Relaxed point defects in Si2AlP (I-42d)

Each is one defect in a periodic cell, named by the atoms that it adds and removes. Nearby atoms may have rearranged, and its site needn't be the most stable one. Unless it was free, the lattice is the bulk crystal's, which may come from another functional.

One Al vacancy (Al11P12Si24, charge +1), loosely relaxed in r2SCAN:
47
Lattice="2.7684 -8.3051 -5.4046 2.7684 8.3051 -5.4046 8.3051 -2.7684 5.4046" pbc="T T T"
Al 5.518 -2.677 -8.239
P 8.278 0.016 -8.107
Si 4.149 -4.22 -6.816
Si 6.875 -1.267 -6.783
Si 4.157 1.27 -6.792
P 5.534 -5.508 -5.441
Al 8.289 -2.784 -5.435
P 5.482 -0.011 -5.389
Al 8.302 2.777 -5.396
P 11.029 0.029 -5.317
P 5.549 5.55 -5.328
Si 12.568 -3.959 -4.549
Si 4.213 -7.164 -4.4
Si 6.788 -4.153 -4.058
Si 9.787 -1.411 -4.056
Si 6.792 1.366 -4.08
Si 4.222 -1.397 -3.997
Si 4.281 4.146 -4.044
Al 2.79 -5.648 -2.817
P 11.169 -2.764 -2.809
Al 8.329 -5.517 -2.714
P 5.534 -2.776 -2.689
Al 8.279 -0.022 -2.705
P 5.537 2.735 -2.712
Al 8.321 5.472 -2.69
Al 2.705 0.008 -2.604
P 11.111 2.873 -2.549
Si 6.947 -7.029 -1.384
Si 4.116 -4.055 -1.416
Si 9.746 -4.015 -1.406
Si 4.153 1.52 -1.352
Si 9.687 1.484 -1.402
Si 6.904 3.989 -1.367
Si 6.923 -1.515 -1.325
Si 9.601 -9.711 -1.166
Si 1.304 -1.218 -0.923
Al 11.066 -5.53 -0.005
P 8.333 -2.772 0
Al 5.543 0.014 0.02
Al 11.067 0.021 -0.004
P 8.33 2.742 -0.037
Si 9.581 -6.868 1.413
Si 7.094 -4.181 1.356
Si 4.061 -1.357 1.41
Si 9.575 -1.378 1.38
Si 7.062 1.369 1.386
P 8.294 -0.098 2.825

One Al vacancy (Al11P12Si24, charge +3), loosely relaxed in r2SCAN:
47
Lattice="2.7684 -8.3051 -5.4046 2.7684 8.3051 -5.4046 8.3051 -2.7684 5.4046" pbc="T T T"
Al 5.603 -2.751 -8.206
P 8.362 -0.181 -7.888
Si 4.188 -4.188 -6.846
Si 4.175 1.197 -6.828
Si 6.829 -1.297 -6.693
P 5.345 -5.64 -5.54
Al 2.815 2.794 -5.487
Al 8.222 -2.883 -5.35
P 5.492 -0.002 -5.358
P 11.172 -0.001 -5.27
Si 3.622 -7.272 -5.063
Si 6.61 -4.28 -4.054
Si 9.784 -1.413 -4.083
Si 6.795 1.413 -4.089
Si 4.321 4.18 -4.148
Si 4.239 -1.399 -4.033
Si 11.744 -4.733 -3.687
Al 2.856 -5.819 -2.893
Al 8.323 0.032 -2.754
P 5.541 2.813 -2.764
Al 8.206 -5.543 -2.675
P 10.948 -2.826 -2.671
P 5.534 -2.747 -2.689
Al 2.817 0.07 -2.716
Si 9.789 1.532 -1.47
Si 4.178 -4.085 -1.426
Si 4.171 1.579 -1.38
Si 6.865 4.115 -1.429
Si 6.982 -7.137 -1.297
Si 9.556 -4.019 -1.306
Si 6.919 -1.407 -1.319
Si 9.978 -9.506 -1.138
Si 1.533 -1.159 -1.039
P 8.324 2.795 -0.282
Al 5.605 -5.541 0.02
Al 11.069 -5.513 -0.044
P 2.891 -2.719 0.032
P 8.28 -2.69 0.037
Al 5.554 0.167 0.061
Si 9.624 -1.329 1.315
Si 9.663 -6.837 1.439
Si 7.109 -4.12 1.4
Si 7.256 1.616 1.427
Si 4.14 -1.312 1.466
P 8.384 0.034 2.671
P 8.447 -5.346 2.873
Al 5.738 -2.715 2.87

One Al vacancy (Al11P12Si24, charge -1), loosely relaxed in r2SCAN:
47
Lattice="2.7684 -8.3051 -5.4046 2.7684 8.3051 -5.4046 8.3051 -2.7684 5.4046" pbc="T T T"
Si 5.601 -0.236 -10.547
Al 5.086 -2.127 -8.639
P 8.285 -0.026 -8.112
Al 5.503 2.693 -8.06
Si 4.081 -4.097 -6.958
Si 6.766 -1.329 -6.884
Si 4.096 1.235 -6.673
P 5.465 -5.449 -5.526
Al 8.252 -2.818 -5.442
P 5.507 -0.032 -5.383
Al 8.316 2.705 -5.358
P 5.542 5.5 -5.378
P 11.082 -0.126 -5.312
Al 2.753 2.765 -5.343
Si 4.232 -6.922 -4.123
Si 6.764 -4.198 -4.053
Si 9.835 -1.549 -3.996
Si 4.247 -1.429 -4.039
Si 6.739 1.374 -4.027
Si 4.114 4.32 -4.003
Al 8.3 -5.583 -2.685
P 5.513 -2.814 -2.694
Al 8.296 -0.065 -2.715
Al 2.755 -0.011 -2.714
P 5.473 2.81 -2.683
P 11.146 -2.932 -2.588
P 11.059 2.741 -2.627
Al 8.281 5.453 -2.579
Si 4.103 1.523 -1.358
Si 6.948 -7.128 -1.304
Si 4.16 -4.098 -1.331
Si 9.629 -4.034 -1.299
Si 1.401 -1.471 -1.295
Si 6.868 -1.51 -1.331
Si 9.655 1.414 -1.334
Si 6.947 3.911 -1.211
Si 9.756 -9.794 -1.138
Al 11.005 -5.567 0.014
P 8.23 -2.779 0.042
Al 5.483 0.004 0.017
P 8.418 2.671 0.132
Si 9.56 -6.965 1.417
Si 7.014 -4.185 1.419
Si 4.049 -1.42 1.408
Si 9.524 -1.405 1.381
Si 7.027 1.314 1.383
P 8.266 -0.11 2.8

One Al vacancy (Al11P12Si24, charge -3), loosely relaxed in r2SCAN:
47
Lattice="2.7684 -8.3051 -5.4046 2.7684 8.3051 -5.4046 8.3051 -2.7684 5.4046" pbc="T T T"
Al 5.655 -2.484 -8.347
Al 5.482 2.617 -8.221
P 8.255 0.023 -8.015
Si 4.148 -3.998 -7.004
Si 6.991 -1.317 -6.661
Si 4.107 1.235 -6.71
P 5.338 -5.43 -5.602
P 5.503 -0.043 -5.368
Al 8.371 2.704 -5.385
Al 2.796 2.779 -5.356
P 5.628 5.459 -5.374
Al 8.304 -2.873 -5.301
P 11.085 -0.054 -5.293
Si 3.393 -6.981 -4.852
Si 2.517 7.412 -4.869
Si 6.686 -4.261 -4.066
Si 4.185 -1.401 -3.999
Si 6.799 1.339 -4.042
Si 4.329 4.152 -3.994
Si 9.856 -1.501 -3.945
Al 8.274 -5.574 -2.697
P 5.502 -2.816 -2.706
Al 8.307 -0.073 -2.712
P 5.571 2.731 -2.684
P 11.131 -2.881 -2.632
Al 2.647 -0.009 -2.601
P 11.057 2.743 -2.643
Al 8.41 5.576 -2.482
Si 4.173 -4.18 -1.404
Si 9.619 -3.964 -1.351
Si 6.967 -7.16 -1.321
Si 6.828 -1.48 -1.314
Si 9.647 1.433 -1.336
Si 4.062 1.56 -1.344
Si 6.974 3.969 -1.256
Si 9.932 -9.532 -1.092
Si 1.301 -1.534 -1.134
Al 10.993 -5.518 -0.037
P 8.212 -2.751 0.047
P 8.429 2.804 0.031
Al 5.431 0.046 0.056
Si 7.048 1.447 1.266
Si 9.547 -6.92 1.417
Si 9.524 -1.35 1.377
Si 7.001 -4.141 1.459
Si 4.063 -1.377 1.519
P 8.285 0.101 2.655

One Al vacancy (Al11P12Si24, charge +2, atomic moments summing to 0.4 μB), loosely relaxed in r2SCAN:
47
Lattice="2.7684 -8.3051 -5.4046 2.7684 8.3051 -5.4046 8.3051 -2.7684 5.4046" pbc="T T T"
Al 5.617 2.491 -8.296
Al 5.609 -2.732 -8.184
P 8.309 -0.072 -7.95
Si 4.183 -4.179 -6.843
Si 4.178 1.197 -6.811
Si 6.886 -1.294 -6.694
P 5.335 -5.644 -5.549
Al 2.822 2.796 -5.488
Al 8.205 -2.891 -5.356
P 5.501 -0.022 -5.375
P 11.158 -0.02 -5.284
Si 3.604 -7.274 -5.063
Si 9.784 -1.439 -4.079
Si 6.797 1.399 -4.091
Si 4.312 4.198 -4.142
Si 6.618 -4.302 -4.049
Si 4.248 -1.41 -4.034
Si 11.752 -4.734 -3.688
Al 8.327 0.023 -2.758
P 5.548 2.822 -2.779
Al 8.198 -5.547 -2.657
P 5.545 -2.756 -2.684
P 10.955 -2.826 -2.663
Al 2.827 0.068 -2.718
Si 9.792 1.528 -1.47
Si 4.192 -4.095 -1.418
Si 4.179 1.591 -1.39
Si 6.873 4.114 -1.426
Si 6.98 -7.147 -1.292
Si 9.562 -4.019 -1.295
Si 6.923 -1.405 -1.313
Si 9.977 -9.51 -1.148
Si 1.541 -1.167 -1.046
P 8.323 2.791 -0.282
Al 5.618 -5.543 0.028
Al 11.056 -5.524 -0.031
P 2.898 -2.716 0.039
P 8.275 -2.691 0.046
Al 5.536 0.168 0.056
Si 9.628 -1.328 1.315
Si 9.656 -6.874 1.443
Si 7.097 -4.116 1.417
Si 7.252 1.621 1.426
Si 4.14 -1.288 1.487
P 8.386 0.043 2.663
P 8.446 -5.351 2.863
Al 5.718 -2.701 2.858

One Al vacancy (Al11P12Si24, charge -2, atomic moments summing to 0.4 μB), loosely relaxed in r2SCAN:
47
Lattice="2.7684 -8.3051 -5.4046 2.7684 8.3051 -5.4046 8.3051 -2.7684 5.4046" pbc="T T T"
Si 5.561 -0.212 -10.548
Al 5.021 -2.121 -8.676
P 8.274 -0.058 -8.104
Al 5.505 2.68 -8.067
Si 4.151 -4.087 -6.985
Si 6.736 -1.374 -6.895
Si 4.087 1.252 -6.651
P 5.455 -5.468 -5.514
Al 8.245 -2.823 -5.459
P 5.513 -0.042 -5.385
Al 8.301 2.703 -5.36
P 11.077 -0.122 -5.326
Al 2.762 2.806 -5.307
P 5.505 5.491 -5.347
Si 4.244 -6.948 -4.113
Si 6.76 -4.205 -4.059
Si 9.83 -1.55 -3.988
Si 4.24 -1.431 -4.035
Si 6.76 1.336 -4.016
Si 4.089 4.332 -3.892
Al 8.306 -5.585 -2.695
P 5.51 -2.822 -2.688
Al 8.319 -0.076 -2.703
Al 2.747 -0.015 -2.697
P 5.497 2.784 -2.705
P 11.162 -2.917 -2.596
P 11.064 2.735 -2.628
Al 8.283 5.456 -2.586
Si 4.113 1.522 -1.36
Si 6.937 -7.124 -1.318
Si 4.131 -4.09 -1.319
Si 9.643 -4.032 -1.308
Si 1.379 -1.467 -1.27
Si 6.873 -1.515 -1.329
Si 9.653 1.427 -1.32
Si 9.762 -9.761 -1.167
Si 6.943 3.898 -1.234
Al 11.03 -5.581 -0.014
P 8.236 -2.786 0.041
Al 5.491 0.012 0.018
P 8.432 2.719 0.129
Si 9.57 -6.967 1.401
Si 7.014 -4.192 1.418
Si 4.052 -1.427 1.398
Si 9.529 -1.398 1.382
Si 7.056 1.335 1.366
P 8.286 -0.071 2.784

One Si vacancy (Al12P12Si23, charge +2), relaxed in r2SCAN:
47
Lattice="2.7684 -8.3051 -5.4046 2.7684 8.3051 -5.4046 8.3051 -2.7684 5.4046" pbc="T T T"
Al 5.584 -2.823 -8.11
P 8.275 -0.152 -8.005
Al 5.37 2.871 -7.988
Si 4.104 -4.252 -6.814
Si 4.179 1.172 -6.762
Si 6.887 -1.343 -6.694
P 5.416 -5.522 -5.454
P 5.564 -0.034 -5.367
Al 2.825 2.758 -5.407
Al 8.369 -2.861 -5.345
Si 6.661 -4.184 -4.126
Si 4.238 -1.372 -4.056
Si 9.829 -1.352 -4.074
Si 12.336 -4.158 -3.979
Si 6.825 1.386 -4.042
Si 4.327 4.124 -4.049
Al 8.282 -5.535 -2.757
P 5.531 -2.766 -2.734
P 11.054 -2.789 -2.698
Al 2.791 0.048 -2.699
Al 8.326 0.007 -2.695
P 5.562 2.742 -2.689
Si 6.871 -7.077 -1.41
Si 9.619 -4.025 -1.377
Si 6.89 -1.471 -1.363
Si 6.952 4.014 -1.359
Si 9.722 -9.509 -1.344
Si 4.218 -4.051 -1.344
Si 1.474 -1.473 -1.308
Si 9.742 1.495 -1.35
Si 4.097 1.573 -1.32
Al 11.071 -5.503 -0.06
P 8.321 -8.272 -0.02
Al 5.583 -5.563 0.015
P 2.815 -2.787 0.019
P 8.279 -2.744 -0.028
Al 5.492 0.036 -0.015
P 8.356 2.76 -0.008
Al 10.996 5.487 -0.048
Si 9.563 -6.858 1.306
Si 9.569 -1.395 1.326
Si 7.036 1.403 1.311
Si 7.077 -4.14 1.354
Si 4.038 -1.359 1.393
P 8.311 0.008 2.644
P 8.35 -5.493 2.748
Al 5.584 -2.775 2.715

One Si vacancy (Al12P12Si23, charge -2), loosely relaxed in r2SCAN:
47
Lattice="2.7684 -8.3051 -5.4046 2.7684 8.3051 -5.4046 8.3051 -2.7684 5.4046" pbc="T T T"
Al 5.589 2.365 -8.428
Al 5.537 -2.695 -8.162
P 8.224 0.002 -8.062
Si 4.17 -4.209 -6.838
Si 6.949 -1.32 -6.71
Si 4.164 1.246 -6.749
P 5.408 -5.587 -5.507
Al 8.278 -2.833 -5.35
P 5.52 -0.045 -5.394
P 11.086 -0.027 -5.366
Al 2.786 2.77 -5.397
Al 2.925 -7.857 -5.015
Si 6.714 -4.267 -4.119
Si 12.38 -4.027 -4.111
Si 6.797 1.382 -4.073
Si 4.289 4.183 -4.068
Si 4.236 -1.413 -4.041
Si 9.8 -1.409 -4.022
Al 8.232 -5.59 -2.717
P 5.526 -2.837 -2.747
P 11.046 -2.802 -2.668
Al 2.778 0.023 -2.683
Al 8.297 0.011 -2.696
P 5.565 2.796 -2.735
Si 4.153 -4.218 -1.513
Si 6.922 -7.158 -1.354
Si 9.631 -4.077 -1.357
Si 6.871 -1.515 -1.362
Si 4.137 1.59 -1.377
Si 6.942 4.068 -1.358
Si 9.763 -9.575 -1.301
Si 9.708 1.526 -1.342
Si 1.416 -1.327 -1.13
P 2.807 -2.822 -0.061
Al 5.582 -5.583 -0.029
Al 11.048 -5.57 -0.015
P 8.274 -2.767 -0.012
Al 5.481 0.035 -0.025
P 8.332 2.815 -0.008
Si 9.556 -1.373 1.346
Si 7.035 1.413 1.318
Si 9.613 -6.962 1.429
Si 7.036 -4.153 1.369
Si 4.002 -1.36 1.365
Al 5.568 -2.719 2.711
P 8.294 0.036 2.673
P 8.358 -5.449 2.81

One Si vacancy (Al12P12Si23, charge -4), loosely relaxed in r2SCAN:
47
Lattice="2.7684 -8.3051 -5.4046 2.7684 8.3051 -5.4046 8.3051 -2.7684 5.4046" pbc="T T T"
Al 5.543 -2.734 -8.167
P 8.17 0.034 -8.09
Si 4.248 1.275 -6.856
Si 4.14 -4.197 -6.791
Si 6.96 -1.337 -6.726
Al 2.833 2.741 -5.451
P 5.253 -5.589 -5.351
Al 8.303 -2.863 -5.381
P 5.52 -0.051 -5.427
P 11.099 -0.021 -5.384
Al 3.108 -7.825 -4.964
Si 12.476 -4.037 -4.199
Si 6.694 -4.248 -4.121
Si 9.81 -1.43 -4.055
Si 6.823 1.372 -4.108
Si 4.306 4.142 -4.056
Si 4.216 -1.384 -4.024
Al 2.946 -5.798 -3.131
Al 8.232 -5.573 -2.722
P 5.509 -2.824 -2.739
P 11.107 -2.814 -2.73
Al 8.291 -0.027 -2.72
P 5.58 2.733 -2.737
Al 2.746 0.012 -2.612
P 11.062 2.829 -2.64
Si 4.108 -4.202 -1.529
Si 6.913 -7.155 -1.372
Si 9.656 -4.047 -1.374
Si 9.694 1.484 -1.363
Si 6.963 4.007 -1.375
Si 9.827 -9.605 -1.25
Si 6.84 -1.499 -1.347
Si 4.065 1.632 -1.306
Si 1.353 -1.341 -1.07
Al 5.574 -5.554 -0.08
Al 11.01 -5.558 0.021
P 2.816 -2.8 0.005
P 8.267 -2.755 -0.019
Al 5.425 0.035 -0.002
P 8.33 2.756 -0.006
Si 9.585 -1.373 1.337
Si 7.02 1.39 1.319
Si 7.005 -4.143 1.364
Si 9.555 -6.932 1.459
Si 3.974 -1.344 1.454
P 8.3 0.032 2.679
Al 5.572 -2.703 2.757

One Si vacancy (Al12P12Si23, charge +1, atomic moments summing to 0.4 μB), loosely relaxed in r2SCAN:
47
Lattice="2.7684 -8.3051 -5.4046 2.7684 8.3051 -5.4046 8.3051 -2.7684 5.4046" pbc="T T T"
Al 5.584 -2.787 -8.105
P 8.208 -0.08 -8.063
Al 5.409 2.814 -8.05
Si 4.124 -4.233 -6.824
Si 4.187 1.175 -6.759
Si 6.936 -1.346 -6.685
P 5.366 -5.562 -5.451
Al 2.767 -8.269 -5.389
P 5.56 -0.05 -5.373
Al 8.342 2.735 -5.39
Al 2.831 2.766 -5.411
Al 8.33 -2.873 -5.334
Si 6.665 -4.231 -4.11
Si 9.81 -1.383 -4.051
Si 12.364 -4.135 -4.004
Si 4.244 -1.393 -4.049
Si 6.802 1.383 -4.038
Si 4.319 4.145 -4.049
Al 8.268 -5.557 -2.755
P 5.537 -2.781 -2.73
P 11.058 -2.794 -2.697
Al 2.797 0.035 -2.704
Al 8.318 0.01 -2.695
P 5.553 2.767 -2.681
Si 6.863 -7.087 -1.419
Si 4.21 -4.063 -1.36
Si 9.616 -4.034 -1.383
Si 6.891 -1.474 -1.357
Si 9.75 1.494 -1.359
Si 9.741 -9.507 -1.334
Si 1.474 -1.463 -1.295
Si 4.097 1.566 -1.32
Si 6.957 4.028 -1.341
Al 11.063 -5.508 -0.065
P 8.284 -8.303 -0.02
P 2.818 -2.786 0.014
P 8.279 -2.746 -0.024
Al 5.492 0.041 -0.009
P 8.373 2.77 -0.015
Si 9.554 -6.882 1.29
Si 9.579 -1.391 1.325
Si 7.054 1.413 1.306
Si 7.066 -4.141 1.356
Si 4.034 -1.343 1.406
P 8.315 0.022 2.642
P 8.356 -5.488 2.746
Al 5.58 -2.764 2.731

One Si vacancy (Al12P12Si23, charge -1, atomic moments summing to 0.4 μB), loosely relaxed in r2SCAN:
47
Lattice="2.7684 -8.3051 -5.4046 2.7684 8.3051 -5.4046 8.3051 -2.7684 5.4046" pbc="T T T"
Al 5.573 2.462 -8.357
Al 5.548 -2.721 -8.142
P 8.196 -0.05 -8.077
Si 4.157 -4.221 -6.839
Si 4.175 1.223 -6.756
Si 6.945 -1.342 -6.689
P 5.355 -5.606 -5.488
P 5.527 -0.048 -5.383
P 11.047 -0.022 -5.387
Al 2.803 2.778 -5.405
Al 8.28 -2.855 -5.331
Al 2.955 -7.901 -5.062
Si 6.684 -4.282 -4.115
Si 12.403 -4.033 -4.071
Si 6.792 1.381 -4.059
Si 4.3 4.177 -4.062
Si 4.236 -1.418 -4.044
Si 9.791 -1.41 -4.017
Al 8.234 -5.586 -2.735
P 5.527 -2.825 -2.743
P 11.044 -2.799 -2.671
Al 2.783 0.019 -2.697
Al 8.299 0.015 -2.689
P 5.554 2.79 -2.713
Si 4.158 -4.173 -1.478
Si 6.884 -7.137 -1.397
Si 9.62 -4.071 -1.367
Si 6.875 -1.505 -1.36
Si 4.113 1.577 -1.363
Si 6.944 4.065 -1.35
Si 9.772 -9.54 -1.29
Si 9.722 1.524 -1.347
Si 1.427 -1.351 -1.174
Al 5.567 -5.579 -0.02
Al 11.05 -5.553 -0.037
P 2.81 -2.806 -0.042
P 8.275 -2.762 -0.016
Al 5.492 0.049 -0.023
P 8.361 2.825 -0.009
Si 9.568 -1.38 1.334
Si 7.054 1.429 1.31
Si 9.594 -6.95 1.365
Si 7.051 -4.16 1.362
Si 4.025 -1.355 1.376
Al 5.589 -2.736 2.734
P 8.301 0.037 2.655
P 8.367 -5.464 2.793

One Si vacancy (Al12P12Si23, charge -3, atomic moments summing to 0.3 μB), loosely relaxed in r2SCAN:
47
Lattice="2.7684 -8.3051 -5.4046 2.7684 8.3051 -5.4046 8.3051 -2.7684 5.4046" pbc="T T T"
Al 5.539 -2.705 -8.176
P 8.2 0.015 -8.081
Si 4.158 -4.201 -6.828
Si 4.199 1.258 -6.793
Si 6.955 -1.33 -6.721
P 5.363 -5.592 -5.471
Al 8.287 -2.845 -5.361
P 5.519 -0.05 -5.409
P 11.095 -0.028 -5.374
Al 2.802 2.755 -5.422
Al 3.048 -7.813 -4.973
Si 12.43 -4.014 -4.161
Si 6.704 -4.261 -4.12
Si 6.804 1.377 -4.086
Si 4.295 4.17 -4.072
Si 4.226 -1.405 -4.036
Si 9.805 -1.417 -4.037
Al 2.867 -5.858 -3.051
Al 8.226 -5.587 -2.716
P 5.511 -2.84 -2.741
P 11.075 -2.806 -2.697
Al 2.753 0.008 -2.658
Al 8.295 -0.004 -2.705
P 5.566 2.774 -2.737
Si 4.117 -4.214 -1.513
Si 6.913 -7.164 -1.36
Si 9.644 -4.069 -1.368
Si 6.86 -1.514 -1.36
Si 9.702 1.513 -1.351
Si 4.113 1.59 -1.36
Si 6.952 4.043 -1.362
Si 9.802 -9.602 -1.267
Si 1.378 -1.325 -1.094
Al 5.575 -5.57 -0.051
Al 11.029 -5.573 0.003
P 2.813 -2.801 -0.033
P 8.27 -2.769 -0.016
Al 5.461 0.026 -0.01
P 8.332 2.792 -0.003
Si 9.562 -1.373 1.341
Si 7.028 1.403 1.32
Si 7.022 -4.152 1.371
Si 3.99 -1.352 1.412
Si 9.578 -6.945 1.451
Al 5.573 -2.711 2.733
P 8.291 0.031 2.677
P 8.333 -5.458 2.789

One P vacancy (Al12P11Si24, charge +1), loosely relaxed in r2SCAN:
47
Lattice="2.7684 -8.3051 -5.4046 2.7684 8.3051 -5.4046 8.3051 -2.7684 5.4046" pbc="T T T"
Al 5.531 -2.83 -8.173
P 8.299 -0.032 -8.133
Al 5.557 2.672 -7.931
Si 6.692 -1.094 -6.861
Si 4.713 0.608 -6.782
Si 4.186 -4.268 -6.728
P 5.515 -5.54 -5.353
Al 8.129 -2.645 -5.37
P 11.089 -0.075 -5.393
Al 2.791 2.81 -5.353
Al 8.24 2.62 -5.343
Si 4.668 0.145 -4.507
Si 12.346 -4.229 -4.117
Si 4.362 4.115 -4.055
Si 4.258 -6.936 -4.035
Si 6.74 -4.106 -3.98
Si 9.826 -1.415 -4.009
Si 6.639 1.303 -3.955
P 5.379 -2.733 -2.757
Al 2.805 0.032 -2.821
Al 8.262 -5.543 -2.667
P 11.161 -2.862 -2.694
Al 8.288 -0.033 -2.678
P 11.075 2.753 -2.686
P 5.582 2.819 -2.605
Si 9.726 -9.611 -1.358
Si 6.844 -1.57 -1.418
Si 1.482 -1.528 -1.418
Si 4.135 1.523 -1.357
Si 9.657 1.51 -1.359
Si 6.904 -7.097 -1.319
Si 4.22 -4.073 -1.308
Si 9.696 -4.026 -1.307
Si 6.877 4.171 -1.284
Al 10.863 -5.724 -0.04
P 2.808 -2.799 -0.018
P 8.243 -2.796 -0.019
Al 0.061 -0.044 -0.034
Al 5.541 -0.013 -0.039
P 8.231 2.776 -0.007
Si 7.007 -4.217 1.341
Si 4.045 -1.391 1.324
Si 9.514 -1.403 1.323
Si 6.993 1.392 1.362
Si 9.528 -7.061 1.511
Al 5.543 -2.77 2.684
P 8.3 0.026 2.709

One P vacancy (Al12P11Si24, charge -1), loosely relaxed in r2SCAN:
47
Lattice="2.7684 -8.3051 -5.4046 2.7684 8.3051 -5.4046 8.3051 -2.7684 5.4046" pbc="T T T"
Al 5.55 -2.762 -8.159
P 8.239 0.002 -8.15
Al 5.524 2.753 -8.095
Si 6.516 -0.919 -6.812
Si 4.55 0.884 -6.777
Si 4.178 -4.188 -6.725
Al 8.114 -2.547 -5.484
Al 2.948 2.533 -5.465
P 5.551 -5.458 -5.382
P 5.514 5.488 -5.407
Al 2.994 -2.512 -5.327
Al 8.09 2.518 -5.341
Si 4.281 -6.862 -4.089
Si 12.32 -4.193 -4.124
Si 9.839 -1.329 -4.128
Si 4.266 4.064 -4.05
Si 6.816 -4.039 -4.022
Si 4.667 -0.931 -4.03
Si 6.388 0.952 -4.047
P 11.124 -2.766 -2.775
Al 8.303 -5.488 -2.681
Al 2.802 -0.008 -2.678
Al 8.283 -0.014 -2.742
P 5.522 2.684 -2.68
P 11.072 2.74 -2.697
Al 8.28 5.531 -2.708
P 5.545 -2.706 -2.629
Si 9.703 -9.558 -1.386
Si 6.864 -7.029 -1.378
Si 1.392 -1.515 -1.353
Si 9.733 1.393 -1.372
Si 6.847 4.065 -1.353
Si 4.156 -4.062 -1.328
Si 9.752 -4.012 -1.341
Si 6.968 -1.513 -1.293
Si 4.123 1.519 -1.284
P 8.35 -8.235 -0.053
P 8.279 -2.845 0.046
Al 0.007 0.016 -0.014
Al 5.533 -0.009 0.033
P 8.271 2.732 -0.041
Si 9.671 -6.818 1.337
Si 3.989 -1.404 1.349
Si 6.935 -4.269 1.359
Si 9.582 -1.426 1.362
Si 7.034 1.393 1.38
P 8.351 0.031 2.711

One P vacancy (Al12P11Si24, charge -3), relaxed in r2SCAN:
47
Lattice="2.7684 -8.3051 -5.4046 2.7684 8.3051 -5.4046 8.3051 -2.7684 5.4046" pbc="T T T"
P 8.336 -0.12 -8.156
Al 5.386 -2.593 -7.971
Al 5.617 2.639 -7.961
Si 4.103 -4.314 -6.801
Si 5.827 -1.113 -6.019
Si 5.102 1.192 -5.997
P 5.511 -5.574 -5.455
Al 7.956 -2.504 -5.476
P 11.039 -0.055 -5.443
Al 2.988 2.691 -5.411
Al 8.35 2.727 -5.36
Si 4.401 -1.543 -4.171
Si 9.673 -1.397 -4.154
Si 6.814 -4.196 -4.088
Si 12.23 -4.071 -4.063
Si 6.58 1.541 -4.149
Si 4.347 -6.983 -4.018
Si 4.192 4.339 -3.956
Al 2.915 -0.065 -2.86
Al 8.196 0.11 -2.898
P 11.013 -2.668 -2.775
Al 8.321 -5.58 -2.718
P 5.541 -2.868 -2.691
P 5.521 2.947 -2.69
Si 6.986 -1.53 -1.486
Si 9.705 -9.615 -1.382
Si 6.895 -7.088 -1.419
Si 9.753 -4.064 -1.432
Si 1.466 -1.474 -1.398
Si 9.703 1.435 -1.417
Si 4.187 1.539 -1.439
Si 4.204 -4.075 -1.3
Si 6.816 4.228 -1.306
P 8.358 -2.794 -0.093
Al 5.619 0.004 -0.149
P 8.289 2.808 -0.061
Al 11.031 -5.639 0.044
P 2.805 -2.746 0.003
Al 0.031 -0.015 0.005
Si 7.112 -4.167 1.322
Si 9.644 -1.418 1.266
Si 4.133 -1.315 1.253
Si 7.065 1.375 1.29
Si 9.583 -7.075 1.418
Al 5.551 -2.773 2.641
P 8.327 -0.066 2.622
P 8.361 -5.57 2.688

One P vacancy (Al12P11Si24, charge -2, atomic moments summing to 0.4 μB), loosely relaxed in r2SCAN:
47
Lattice="2.7684 -8.3051 -5.4046 2.7684 8.3051 -5.4046 8.3051 -2.7684 5.4046" pbc="T T T"
Al 5.496 -2.722 -8.184
P 8.246 0.03 -8.107
Al 5.27 2.743 -7.844
Si 4.126 -4.221 -6.795
Si 6.715 -1.09 -6.799
Al 3.322 2.473 -5.735
Al 8.155 -2.681 -5.496
P 5.402 -5.528 -5.373
Al 13.772 -2.762 -5.376
Si 5.297 0.324 -5.427
Al 8.275 2.821 -5.36
Si 9.721 -1.387 -4.159
Si 6.751 -4.14 -4.091
Si 12.214 -4.129 -4.068
Si 4.254 -1.345 -4.105
Si 4.233 4.138 -4.12
Si 6.756 1.457 -3.999
Si 4.104 -6.886 -3.926
Al 8.276 -5.529 -2.75
P 11.024 -2.674 -2.778
P 5.499 -2.767 -2.733
Al 2.751 -0.009 -2.742
Al 8.306 0.036 -2.75
P 5.507 2.837 -2.667
Si 9.682 -3.999 -1.458
Si 9.719 -9.538 -1.413
Si 6.875 -6.989 -1.362
Si 4.109 -4.015 -1.355
Si 6.904 -1.482 -1.398
Si 9.826 1.383 -1.362
Si 1.345 -1.446 -1.346
Si 4.087 1.533 -1.346
Si 6.9 4.082 -1.346
P 8.271 -8.286 -0.055
P 8.314 -2.75 -0.072
P 8.309 2.72 -0.065
Al 11.031 -5.501 -0.025
P 2.742 -2.721 -0.01
Al 5.509 0.018 -0.034
Si 9.726 -1.368 1.152
Si 9.551 -6.92 1.344
Si 7.052 -4.09 1.328
Si 3.991 -1.327 1.345
Si 7.041 1.379 1.312
P 8.391 0.002 2.577
P 8.296 -5.512 2.683
Al 5.516 -2.727 2.679
